Relaxed structures from a DFT study of tricarbonyl(2,3-dimethylbutadiene)ruthenium adsorbed on hydroxylated anatase TiO2(001), with 4.7 terminal OH per nm²

They can include metastable forms and reference structures, such as a clean host or a free molecule. Learned potentials proposed many of the starting structures, and made any amorphous part.

A slab (C9H22O81RuTi36), relaxed in r2SCAN+rVV10 with the first 63 atoms held:
149
Lattice="11.3252 0 0 0 11.3252 0 0 0 33" pbc="T T F"
H 8.209 0.358 5
H 1.219 0.565 5.51
H 5.074 3.08 5.616
O 7.602 0.597 5.709
H 11.316 2.146 5.725
O 0.296 0.587 5.818
O 3.492 0.589 5.821
H 3.692 1.567 5.768
H 7.426 2.144 5.76
O 11.254 3.138 5.788
O 4.137 3.077 5.883
O 7.269 3.125 5.881
O 0.017 5.879 6.621
O 3.733 5.895 6.627
O 7.56 5.909 6.598
O 11.28 9.149 6.622
O 3.805 9.166 6.598
O 7.571 9.197 6.658
Ti 11.31 4.165 7.205
Ti 3.755 10.856 7.22
Ti 7.536 10.867 7.233
Ti 3.772 4.221 7.28
Ti 7.527 4.213 7.252
Ti 11.322 10.812 7.269
Ti -0.001 7.499 7.414
Ti 3.772 7.538 7.405
Ti 7.549 7.511 7.417
O 9.453 11.131 7.65
O 5.666 11.151 7.643
O 1.909 3.917 7.657
O 9.411 4.004 7.693
O 5.644 4.198 7.778
O 5.663 7.532 7.775
O 9.434 7.519 7.785
O 1.884 7.566 7.78
O 1.871 10.9 7.752
O 3.765 3.738 9.233
O 7.541 3.722 9.218
O 11.323 3.737 9.187
O 7.551 11.246 9.197
O 11.315 11.25 9.237
O 3.781 11.277 9.204
O 3.774 7.502 9.328
O 7.546 7.479 9.333
O 11.324 7.494 9.337
Ti 1.874 3.714 9.639
Ti 9.431 3.734 9.633
Ti 5.655 11.305 9.639
Ti 9.438 11.298 9.65
Ti 5.659 3.75 9.663
Ti 1.887 7.501 9.727
Ti 5.658 7.518 9.728
Ti 9.437 7.51 9.728
Ti 1.89 11.271 9.658
O 1.877 1.839 10.058
O 5.665 1.846 10.059
O 9.434 1.844 10.06
O 1.883 5.615 10.093
O 5.657 5.631 10.125
O 9.435 5.617 10.103
O 1.894 9.389 10.119
O 5.66 9.404 10.093
O 9.427 9.398 10.096
O 5.641 11.286 11.602
O 9.439 11.296 11.636
O 1.872 3.72 11.67
O 5.666 3.72 11.694
O 9.429 3.722 11.679
O 1.882 7.513 11.673
O 5.664 7.518 11.701
O 9.428 7.508 11.689
O 1.881 11.295 11.656
Ti 1.879 9.413 12.043
Ti 5.656 9.408 12.033
Ti 9.43 9.413 12.028
Ti 5.651 1.826 12.078
Ti 1.878 1.86 12.104
Ti 9.43 1.862 12.097
Ti 1.883 5.61 12.094
Ti 5.671 5.586 12.125
Ti 9.435 5.598 12.127
O 3.767 9.412 12.437
O 7.543 9.42 12.426
O 11.319 9.389 12.434
O 3.758 1.845 12.532
O 7.548 1.813 12.507
O 11.313 1.812 12.55
O -0.001 5.593 12.535
O 3.782 5.621 12.523
O 7.543 5.615 12.576
O 5.662 1.407 13.966
O 1.903 6.014 13.985
O 1.877 9.443 13.996
O 9.43 9.423 13.971
O 5.658 9.483 13.982
O 1.878 1.716 14.097
O 9.408 1.693 14.092
O 5.633 5.773 14.118
O 9.455 5.849 14.073
Ti 7.546 9.407 14.348
Ti 3.767 9.44 14.354
Ti 11.308 9.405 14.354
Ti 0 1.438 14.523
Ti 3.783 1.424 14.505
Ti 7.535 1.384 14.471
Ti 0.018 6.075 14.506
Ti 3.774 6.1 14.478
Ti 7.56 6.046 14.56
O 0.014 7.776 15.115
O 3.807 7.783 15.109
O 7.516 7.765 15.107
O 11.297 11.097 15.107
O 3.733 11.07 15.171
O 7.586 11.053 15.156
O 4.102 2.527 15.866
O 7.147 2.528 15.857
H 3.857 3.498 15.946
O 0.276 5.027 15.911
O 3.417 4.988 15.912
O 11.264 2.5 16.026
H 0.131 4.04 16.007
O 7.611 5.071 16.023
H 6.191 2.566 16.057
H 7.543 4.082 16.072
H 2.477 4.989 16.168
H 10.64 2.299 16.741
H 5.67 9.926 16.795
O 9.601 9.154 16.989
H 5.508 0.583 17.286
H 6.209 8.314 17.31
C 5.647 9.199 17.608
H 4.605 8.89 17.746
C 9.071 9.706 17.845
O 9.309 1.924 18.112
C 5.341 0.798 18.34
H 4.26 0.776 18.507
C 8.851 0.957 18.543
H 5.683 1.812 18.549
C 6.171 9.765 18.892
Ru 8.182 10.649 19.239
C 6.018 11.139 19.243
H 7.154 7.946 19.476
C 6.901 8.944 19.816
C 6.603 0.22 20.491
H 6.62 1.285 20.691
C 9.436 10.395 20.667
H 6.707 9.014 20.879
H 6.477 10.931 21.374
O 10.148 10.229 21.546

A slab (C9H22O81RuTi36), relaxed in r2SCAN+rVV10 with the first 63 atoms held:
149
Lattice="11.3252 0 0 0 11.3252 0 0 0 33" pbc="T T F"
H 8.209 0.358 5
H 1.219 0.565 5.51
H 5.074 3.08 5.616
O 7.602 0.597 5.709
H 11.316 2.146 5.725
O 0.296 0.587 5.818
O 3.492 0.589 5.821
H 3.692 1.567 5.768
H 7.426 2.144 5.76
O 11.254 3.138 5.788
O 4.137 3.077 5.883
O 7.269 3.125 5.881
O 0.017 5.879 6.621
O 3.733 5.895 6.627
O 7.56 5.909 6.598
O 11.28 9.149 6.622
O 3.805 9.166 6.598
O 7.571 9.197 6.658
Ti 11.31 4.165 7.205
Ti 3.755 10.856 7.22
Ti 7.536 10.867 7.233
Ti 3.772 4.221 7.28
Ti 7.527 4.213 7.252
Ti 11.322 10.812 7.269
Ti -0.001 7.499 7.414
Ti 3.772 7.538 7.405
Ti 7.549 7.511 7.417
O 9.453 11.131 7.65
O 5.666 11.151 7.643
O 1.909 3.917 7.657
O 9.411 4.004 7.693
O 5.644 4.198 7.778
O 5.663 7.532 7.775
O 9.434 7.519 7.785
O 1.884 7.566 7.78
O 1.871 10.9 7.752
O 3.765 3.738 9.233
O 7.541 3.722 9.218
O 11.323 3.737 9.187
O 7.551 11.246 9.197
O 11.315 11.25 9.237
O 3.781 11.277 9.204
O 3.774 7.502 9.328
O 7.546 7.479 9.333
O 11.324 7.494 9.337
Ti 1.874 3.714 9.639
Ti 9.431 3.734 9.633
Ti 5.655 11.305 9.639
Ti 9.438 11.298 9.65
Ti 5.659 3.75 9.663
Ti 1.887 7.501 9.727
Ti 5.658 7.518 9.728
Ti 9.437 7.51 9.728
Ti 1.89 11.271 9.658
O 1.877 1.839 10.058
O 5.665 1.846 10.059
O 9.434 1.844 10.06
O 1.883 5.615 10.093
O 5.657 5.631 10.125
O 9.435 5.617 10.103
O 1.894 9.389 10.119
O 5.66 9.404 10.093
O 9.427 9.398 10.096
O 5.649 11.287 11.609
O 9.439 11.294 11.637
O 1.882 3.722 11.669
O 5.666 3.722 11.694
O 9.424 3.724 11.678
O 1.883 7.51 11.673
O 5.657 7.518 11.698
O 9.429 7.508 11.687
O 1.88 11.293 11.657
Ti 1.88 9.412 12.041
Ti 5.652 9.41 12.03
Ti 9.427 9.414 12.028
Ti 5.654 1.831 12.084
Ti 1.89 1.861 12.103
Ti 9.431 1.864 12.095
Ti 1.882 5.61 12.096
Ti 5.666 5.59 12.125
Ti 9.432 5.6 12.126
O 3.766 9.413 12.435
O 7.54 9.405 12.423
O 11.316 9.382 12.43
O 3.768 1.834 12.532
O 7.551 1.81 12.508
O 11.317 1.823 12.538
O 3.779 5.62 12.53
O 11.323 5.59 12.537
O 7.54 5.62 12.575
O 5.671 1.463 13.99
O 1.896 6.006 13.996
O 1.875 9.415 13.995
O 9.428 9.428 13.974
O 5.655 9.468 13.982
O 1.887 1.728 14.084
O 9.414 1.697 14.086
O 5.632 5.789 14.116
O 9.451 5.859 14.067
Ti 7.536 9.396 14.344
Ti 11.307 9.4 14.344
Ti 3.765 9.429 14.354
Ti 0.012 1.448 14.505
Ti 3.788 1.42 14.521
Ti 7.546 1.385 14.476
Ti 0.011 6.071 14.508
Ti 3.772 6.096 14.486
Ti 7.556 6.05 14.558
O 3.796 7.776 15.12
O 7.532 7.77 15.127
O 11.315 7.774 15.125
O 0.002 11.106 15.068
O 7.585 11.05 15.139
O 3.722 11.059 15.16
O 4.039 2.477 15.923
O 7.244 2.487 15.923
O 0.228 5.022 15.919
O 3.432 4.971 15.911
O 11.287 2.475 16.038
H 3.852 3.458 15.987
H 0.081 4.041 16.046
O 7.617 5.045 15.994
H 7.566 4.053 16.054
H 6.323 2.463 16.237
H 2.497 4.971 16.182
H 9.193 10.012 16.712
H 10.815 2.085 16.793
H 9.192 0.573 17.226
H 1.57 9.194 17.245
H 9.693 8.345 17.262
C 9.765 9.416 17.413
C 11.009 9.923 17.925
C 9.785 0.696 18.126
H 1.566 0.966 18.055
H 0.587 7.986 18.064
C 0.882 9.035 18.084
C 11.022 11.297 18.304
H 9.722 1.683 18.577
C 0.915 0.637 18.873
H 1.439 9.23 18.999
O 6.362 10.319 19.07
C 7.492 10.291 19.247
H 0.638 1.521 19.448
Ru 9.4 10.272 19.408
H 1.499 11.303 19.512
C 9.597 8.591 20.294
O 9.735 7.567 20.788
C 9.592 11.263 21.034
O 9.721 0.559 21.987

A slab (C9H22O81RuTi36), relaxed in r2SCAN+rVV10 with the first 63 atoms held:
149
Lattice="11.3252 0 0 0 11.3252 0 0 0 33" pbc="T T F"
H 8.209 0.358 5
H 1.219 0.565 5.51
H 5.074 3.08 5.616
O 7.602 0.597 5.709
H 11.316 2.146 5.725
O 0.296 0.587 5.818
O 3.492 0.589 5.821
H 3.692 1.567 5.768
H 7.426 2.144 5.76
O 11.254 3.138 5.788
O 4.137 3.077 5.883
O 7.269 3.125 5.881
O 0.017 5.879 6.621
O 3.733 5.895 6.627
O 7.56 5.909 6.598
O 11.28 9.149 6.622
O 3.805 9.166 6.598
O 7.571 9.197 6.658
Ti 11.31 4.165 7.205
Ti 3.755 10.856 7.22
Ti 7.536 10.867 7.233
Ti 3.772 4.221 7.28
Ti 7.527 4.213 7.252
Ti 11.322 10.812 7.269
Ti -0.001 7.499 7.414
Ti 3.772 7.538 7.405
Ti 7.549 7.511 7.417
O 9.453 11.131 7.65
O 5.666 11.151 7.643
O 1.909 3.917 7.657
O 9.411 4.004 7.693
O 5.644 4.198 7.778
O 5.663 7.532 7.775
O 9.434 7.519 7.785
O 1.884 7.566 7.78
O 1.871 10.9 7.752
O 3.765 3.738 9.233
O 7.541 3.722 9.218
O 11.323 3.737 9.187
O 7.551 11.246 9.197
O 11.315 11.25 9.237
O 3.781 11.277 9.204
O 3.774 7.502 9.328
O 7.546 7.479 9.333
O 11.324 7.494 9.337
Ti 1.874 3.714 9.639
Ti 9.431 3.734 9.633
Ti 5.655 11.305 9.639
Ti 9.438 11.298 9.65
Ti 5.659 3.75 9.663
Ti 1.887 7.501 9.727
Ti 5.658 7.518 9.728
Ti 9.437 7.51 9.728
Ti 1.89 11.271 9.658
O 1.877 1.839 10.058
O 5.665 1.846 10.059
O 9.434 1.844 10.06
O 1.883 5.615 10.093
O 5.657 5.631 10.125
O 9.435 5.617 10.103
O 1.894 9.389 10.119
O 5.66 9.404 10.093
O 9.427 9.398 10.096
O 5.641 11.286 11.603
O 9.44 11.296 11.636
O 1.873 3.722 11.671
O 5.668 3.721 11.694
O 9.428 3.723 11.678
O 1.886 7.513 11.669
O 5.657 7.517 11.7
O 9.431 7.508 11.69
O 1.887 11.295 11.657
Ti 1.885 9.414 12.04
Ti 5.651 9.408 12.034
Ti 9.432 9.414 12.032
Ti 5.653 1.826 12.08
Ti 1.888 1.862 12.103
Ti 9.427 1.862 12.096
Ti 1.882 5.614 12.094
Ti 5.667 5.586 12.124
Ti 9.433 5.597 12.126
O 3.767 9.413 12.444
O 7.542 9.419 12.421
O 11.322 9.391 12.433
O 3.763 1.847 12.533
O 7.55 1.812 12.509
O 11.316 1.812 12.542
O 3.777 5.613 12.529
O 11.323 5.594 12.536
O 7.541 5.62 12.573
O 5.667 1.408 13.968
O 1.895 6.05 13.984
O 1.877 9.414 13.995
O 9.432 9.433 13.974
O 5.658 9.468 13.984
O 1.884 1.715 14.092
O 9.41 1.698 14.089
O 5.633 5.78 14.116
O 9.452 5.841 14.072
Ti 7.543 9.409 14.34
Ti 3.766 9.43 14.368
Ti 11.322 9.408 14.35
Ti 0.006 1.441 14.503
Ti 3.792 1.418 14.512
Ti 7.54 1.382 14.48
Ti 0.012 6.088 14.502
Ti 3.77 6.098 14.482
Ti 7.556 6.049 14.555
O 3.819 7.773 15.123
O 7.541 7.769 15.117
O 11.272 7.783 15.132
O 11.29 11.101 15.095
O 7.588 11.046 15.151
O 3.732 11.064 15.164
O 4.105 2.506 15.883
O 7.153 2.526 15.865
O 0.276 5.039 15.909
O 3.401 4.97 15.896
O 11.278 2.521 16
H 3.859 3.476 15.959
H 0.129 4.049 15.998
O 7.611 5.062 16.011
H 6.204 2.534 16.098
H 7.524 4.072 16.051
H 2.459 4.97 16.149
H 10.637 2.255 16.677
H 9.297 7.293 17.131
O 1.542 9.368 17.159
H 7.696 8.569 17.423
O 9.476 0.987 17.609
H 10.721 6.548 17.861
C 0.676 9.578 17.883
C 9.709 6.9 18.059
C 9.921 0.076 18.161
H 9.106 6.03 18.337
H 7.133 9.983 18.337
C 7.486 8.954 18.419
H 6.663 8.359 18.83
Ru 10.605 9.931 19.141
C 9.7 7.897 19.175
C 8.663 8.864 19.34
H 0.314 7.335 19.913
C 10.78 7.962 20.122
C 8.821 9.791 20.426
C 0.325 10.876 20.436
H 8.118 10.615 20.459
O 0.918 0.095 21.25
H 10.573 8.091 21.177
H 9.133 9.438 21.401

A slab (C9H22O81RuTi36), relaxed in r2SCAN+rVV10 with the first 63 atoms held:
149
Lattice="11.3252 0 0 0 11.3252 0 0 0 33" pbc="T T F"
H 8.209 0.358 5
H 1.219 0.565 5.51
H 5.074 3.08 5.616
O 7.602 0.597 5.709
H 11.316 2.146 5.725
O 0.296 0.587 5.818
O 3.492 0.589 5.821
H 3.692 1.567 5.768
H 7.426 2.144 5.76
O 11.254 3.138 5.788
O 4.137 3.077 5.883
O 7.269 3.125 5.881
O 0.017 5.879 6.621
O 3.733 5.895 6.627
O 7.56 5.909 6.598
O 11.28 9.149 6.622
O 3.805 9.166 6.598
O 7.571 9.197 6.658
Ti 11.31 4.165 7.205
Ti 3.755 10.856 7.22
Ti 7.536 10.867 7.233
Ti 3.772 4.221 7.28
Ti 7.527 4.213 7.252
Ti 11.322 10.812 7.269
Ti -0.001 7.499 7.414
Ti 3.772 7.538 7.405
Ti 7.549 7.511 7.417
O 9.453 11.131 7.65
O 5.666 11.151 7.643
O 1.909 3.917 7.657
O 9.411 4.004 7.693
O 5.644 4.198 7.778
O 5.663 7.532 7.775
O 9.434 7.519 7.785
O 1.884 7.566 7.78
O 1.871 10.9 7.752
O 3.765 3.738 9.233
O 7.541 3.722 9.218
O 11.323 3.737 9.187
O 7.551 11.246 9.197
O 11.315 11.25 9.237
O 3.781 11.277 9.204
O 3.774 7.502 9.328
O 7.546 7.479 9.333
O 11.324 7.494 9.337
Ti 1.874 3.714 9.639
Ti 9.431 3.734 9.633
Ti 5.655 11.305 9.639
Ti 9.438 11.298 9.65
Ti 5.659 3.75 9.663
Ti 1.887 7.501 9.727
Ti 5.658 7.518 9.728
Ti 9.437 7.51 9.728
Ti 1.89 11.271 9.658
O 1.877 1.839 10.058
O 5.665 1.846 10.059
O 9.434 1.844 10.06
O 1.883 5.615 10.093
O 5.657 5.631 10.125
O 9.435 5.617 10.103
O 1.894 9.389 10.119
O 5.66 9.404 10.093
O 9.427 9.398 10.096
O 5.65 11.286 11.607
O 9.44 11.294 11.638
O 1.873 3.723 11.665
O 5.671 3.722 11.693
O 9.428 3.724 11.678
O 1.887 7.51 11.677
O 5.656 7.518 11.698
O 9.432 7.509 11.686
O 1.883 11.294 11.66
Ti 1.885 9.413 12.048
Ti 5.654 9.409 12.032
Ti 9.432 9.414 12.03
Ti 5.656 1.828 12.08
Ti 1.888 1.864 12.102
Ti 9.432 1.865 12.095
Ti 1.881 5.609 12.097
Ti 5.664 5.589 12.121
Ti 9.438 5.602 12.121
O 3.77 9.417 12.446
O 7.544 9.405 12.427
O 11.32 9.383 12.438
O 3.766 1.843 12.525
O 7.554 1.806 12.506
O 11.316 1.814 12.538
O 3.778 5.619 12.524
O 11.322 5.598 12.535
O 7.541 5.626 12.567
O 5.671 1.447 13.978
O 1.895 5.959 14.006
O 1.878 9.411 13.997
O 9.433 9.417 13.977
O 5.659 9.47 13.982
O 9.413 1.718 14.091
O 1.884 1.775 14.088
O 5.634 5.779 14.112
O 9.451 5.862 14.063
Ti 7.543 9.394 14.347
Ti 3.776 9.437 14.366
Ti 11.312 9.4 14.353
Ti 3.787 1.444 14.51
Ti 7.545 1.381 14.473
Ti 0.011 1.462 14.507
Ti 7.557 6.048 14.539
Ti 0.01 6.07 14.514
Ti 3.772 6.085 14.483
O 0.012 11.122 15.049
O 0.003 7.769 15.125
O 3.785 7.762 15.095
O 7.529 7.759 15.13
O 7.597 11.047 15.134
O 3.695 11.088 15.126
O 4.095 2.499 15.911
O 7.197 2.486 15.91
O 0.19 5.033 15.94
O 3.465 4.988 15.944
H 3.891 3.476 15.989
H 7.533 4.026 16.014
O 7.616 5.02 15.969
O 11.279 2.481 16.059
H 0.066 4.049 16.053
H 6.255 2.477 16.168
H 2.537 4.987 16.229
H 10.807 2.14 16.826
O 5.334 9.514 17.048
O 9.897 9.592 17.031
C 6.216 9.42 17.778
C 9.016 9.465 17.759
H 6.613 5.946 17.913
H 8.7 5.968 17.881
H 5.155 6.629 18.648
H 10.161 6.7 18.558
C 9.196 6.256 18.806
C 6.142 6.214 18.856
Ru 7.632 9.185 19.032
H 5.991 5.292 19.428
H 9.397 5.343 19.376
C 8.382 7.192 19.649
C 6.956 7.172 19.672
C 7.613 10.913 19.859
H 10.084 8.325 20.314
O 7.607 0.603 20.387
C 9.013 8.211 20.445
H 5.246 8.26 20.39
C 6.322 8.174 20.488
H 6.693 8.381 21.484
H 8.67 8.406 21.453
